Relaxed surfaces of CaIn2S4 (Fd-3m)

Miller indices refer to the conventional cell with roughly a = 11.1 Å. A slab's termination, or an adsorbate's site, needn't be the most stable one. Unless it was free, the lattice is the bulk crystal's, which may come from another functional.

A (100) slab (8 Ca, 16 In and 32 S atoms), relaxed in r2SCAN with the first 26 atoms held:
56
Lattice="7.892 0 0 0 15.784 0 0 0 26.181" pbc="T T F"
S 1.764 1.973 11.548
S 6.128 1.973 11.548
S 1.764 9.865 11.548
S 6.128 9.865 11.548
In 0 0 11.695
In 0 3.946 11.695
In 0 7.892 11.695
In 0 11.838 11.695
S 1.764 5.919 11.843
S 6.128 5.919 11.843
S 1.764 13.811 11.843
S 6.128 13.811 11.843
Ca 3.946 1.973 13.09
Ca 3.946 9.865 13.09
S 0 4.155 14.338
S 0 7.683 14.338
S 0 12.047 14.338
S 0 15.575 14.338
In 1.973 5.919 14.486
In 5.919 5.919 14.486
In 1.973 13.811 14.486
In 5.919 13.811 14.486
S 3.946 4.155 14.633
S 3.946 7.683 14.633
S 3.946 12.047 14.633
S 3.946 15.575 14.633
S 3.236 11.874 8.369
S 3.237 15.75 8.367
S 4.258 3.576 8.565
S 4.259 8.265 8.563
S 0.321 3.681 8.907
S 0.32 8.16 8.905
Ca 1.399 13.813 8.861
In 6.226 2.161 9.037
In 6.226 9.68 9.036
S 7.23 11.938 8.962
S 7.23 15.686 8.959
In 2.292 2.079 9.072
In 2.292 9.759 9.07
Ca 5.082 13.813 9.287
Ca 3.985 5.92 10.069
Ca 7.65 2.012 16.058
Ca 7.718 9.809 16.066
In 3.565 0.509 17.028
S 5.921 5.747 17.145
In 4.223 7.583 17.145
In 3.888 11.765 17.13
In 3.914 4.03 17.159
S 5.804 13.465 17.21
S 2.275 14.149 17.226
S 2.254 6.072 17.283
S 1.992 2.338 17.524
S 5.435 1.966 17.694
S 5.37 9.713 17.651
S 1.746 10.654 17.819
Ca 0.263 12.832 18.28

A (311) slab (16 Ca, 32 In and 64 S atoms), relaxed in r2SCAN with the first 42 atoms held:
112
Lattice="13.6693 0 0 4.5564 15.112 0 0 0 28.4806" pbc="T T F"
S 9.233 3.398 11.939
S 11.512 10.954 11.939
Ca 5.696 0.343 12.137
Ca 7.974 7.899 12.137
In 10.252 1.03 12.558
In 4.556 4.808 12.558
In 11.391 4.808 12.558
In 12.53 8.586 12.558
In 6.835 12.364 12.558
In 13.669 12.364 12.558
Ca 1.139 1.717 12.978
Ca 3.417 9.273 12.978
S 13.549 6.219 13.177
S 15.827 13.775 13.177
S 12.289 2.477 13.444
S 14.568 10.033 13.444
S 5.696 2.622 13.532
S 6.714 6.001 13.532
S 7.974 10.178 13.532
S 8.992 13.557 13.532
In 7.974 3.778 14.24
In 10.252 11.334 14.24
S 9.233 1.555 14.948
S 10.252 4.934 14.948
S 11.512 9.111 14.948
S 12.53 12.49 14.948
S 3.658 5.079 15.037
S 5.936 12.635 15.037
S 2.399 1.337 15.304
S 4.677 8.893 15.304
Ca 14.808 5.839 15.502
Ca 17.087 13.395 15.502
In 4.556 2.748 15.923
In 11.391 2.748 15.923
In 5.696 6.526 15.923
In 6.835 10.304 15.923
In 13.669 10.304 15.923
In 7.974 14.082 15.923
Ca 10.252 7.213 16.344
Ca 12.53 14.769 16.344
S 6.714 4.158 16.542
S 8.992 11.714 16.542
S 9.241 1.788 8.034
S 9.633 5.775 8.104
S 12.895 12.631 8.124
S 10.795 9.215 8.173
S 3.733 9.102 8.33
S 1.069 1.539 8.433
In 8.76 8.013 8.387
S 2.277 5.286 8.511
Ca 14.678 10.321 8.531
S 4.67 12.96 8.527
Ca 12.029 2.271 8.578
In 13.738 14.69 9.149
In 4.169 6.815 9.317
In 5.525 10.742 9.305
In 2.93 2.951 9.385
Ca 8.095 3.787 9.436
In 11.571 6.866 9.408
Ca 10.63 11.71 9.43
In 6.646 14.506 9.425
S 6.792 8.429 9.629
S 4.253 0.835 9.749
S 7.855 12.182 9.925
S 5.534 4.744 10.016
S 12.529 4.577 10.126
S 13.676 8.081 10.061
S 11.409 0.283 10.233
S 15.245 11.634 10.646
In 14.776 5.803 10.836
In 17.132 13.227 10.896
S 12.766 14.677 11.565
S 2.356 3.687 11.739
S 3.334 6.977 11.687
S 10.495 7.164 11.697
S 4.893 11.039 11.712
S 5.618 14.465 11.757
S 12.608 0.647 16.724
S 15.87 11.425 16.742
S 13.333 4.073 16.769
S 7.73 7.948 16.784
S 14.892 8.135 16.793
S 5.459 0.435 16.915
In 1.094 1.885 17.584
In 3.45 9.309 17.645
S 2.981 3.478 17.834
S 6.817 14.829 18.248
S 4.55 7.031 18.42
S 5.697 10.535 18.354
S 12.692 10.368 18.465
S 10.371 2.93 18.556
S 13.973 14.277 18.732
S 11.434 6.683 18.851
Ca 10.131 11.325 19.045
In 11.58 0.606 19.055
Ca 7.596 3.402 19.05
In 6.654 8.246 19.073
In 15.295 12.161 19.096
In 12.701 4.37 19.175
In 14.057 8.297 19.164
In 4.487 0.422 19.332
Ca 3.548 4.791 19.95
Ca 6.196 12.841 19.903
S 13.556 2.152 19.953
S 15.948 9.826 19.969
S 17.157 13.573 20.047
In 9.465 7.099 20.093
S 14.493 6.01 20.15
S 7.431 5.897 20.307
S 5.331 2.481 20.356
S 8.592 9.337 20.377
S 8.985 13.324 20.447

A (100) slab (4 Ca, 8 In and 16 S atoms), relaxed in r2SCAN with the first 14 atoms held:
28
Lattice="7.892 0 0 0 7.892 0 0 0 24.9334" pbc="T T F"
Ca 1.973 3.946 10.3
S 5.919 1.764 11.548
S 5.919 6.128 11.548
In 0 0 11.695
In 3.946 0 11.695
S 1.973 1.764 11.843
S 1.973 6.128 11.843
Ca 5.919 3.946 13.09
S 0.209 0 14.338
S 3.737 0 14.338
In 1.973 1.973 14.486
In 1.973 5.919 14.486
S 0.209 3.946 14.633
S 3.737 3.946 14.633
Ca 1.978 1.297 8.443
S 4.098 3.521 8.569
S 7.729 3.533 8.573
S 4.159 7.692 8.9
S 7.68 7.701 8.899
In 5.918 1.767 9.062
In 5.92 5.562 9.076
Ca 5.919 0.008 16.182
S 1.973 2.188 17.145
S 1.973 5.694 17.149
In 3.993 3.944 17.173
In 7.845 3.943 17.173
S 5.919 2.284 17.589
S 5.919 5.61 17.565

A (210) slab (10 Ca, 20 In and 40 S atoms), relaxed in r2SCAN with the first 28 atoms held:
70
Lattice="11.161 0 0 -5.5805 12.4783 0 0 0 27.0724" pbc="T T F"
Ca 9.766 1.872 11.253
S 5.728 6.173 11.679
S 2.938 0.198 11.811
In 5.58 0 11.877
In -2.79 6.239 11.877
S 2.643 12.28 11.943
S -0.148 6.305 12.075
Ca -4.185 10.607 12.501
S 5.433 2.43 12.927
In 2.79 2.496 13.125
In 0 8.735 13.125
S 2.643 8.933 13.059
S -2.643 8.537 13.191
S 0.148 2.562 13.323
Ca 4.185 6.863 13.749
S 0.148 11.165 14.175
S 8.518 5.189 14.307
S 2.643 4.793 14.439
In 0 4.991 14.373
In 2.79 11.23 14.373
S 5.433 11.296 14.571
Ca 6.976 3.12 14.997
S -0.148 7.421 15.423
In 0 1.248 15.621
S 2.643 1.446 15.555
In -2.79 7.487 15.621
S 8.518 1.05 15.687
S 5.728 7.553 15.819
S -0.749 6.418 7.699
S 3.132 11.04 7.959
S -3.215 11.654 8.045
S 5.819 5.289 8.139
Ca 8.096 1.07 8.382
In 8.238 5.719 8.487
Ca -1.339 9.164 8.504
In 5.461 11.611 8.621
S -0.372 1.586 8.83
S 2.847 7.671 9.297
S 5.568 1.345 9.441
In 2.997 1.11 9.483
In 5.274 7.416 9.568
Ca 1.095 5.645 9.683
S -3.305 7.872 9.735
S 2.877 3.496 10.342
S 8.233 3.962 10.379
S 5.266 9.96 10.508
In 5.524 3.767 10.55
In 2.658 9.935 10.57
S 0.079 10.083 10.617
S 0.065 3.675 16.751
S 5.283 3.833 16.922
S -2.866 9.686 17.047
S 2.979 10.1 16.97
In 2.68 3.642 17.094
In 5.576 9.948 17.07
S 7.902 5.848 17.687
Ca 1.115 8.11 17.828
Ca -2.496 12.378 17.776
In 5.268 6.282 17.911
In 8.413 0.046 17.989
S 5.593 12.373 17.982
S 2.821 5.989 18.189
S 0.279 12.163 18.177
In 5.66 2.079 18.749
Ca -1.337 4.528 18.97
In -2.9 7.998 18.975
S 3.223 2.244 19.252
S 8.099 2.204 19.379
S 5.822 8.362 19.358
S -0.734 7.282 19.769
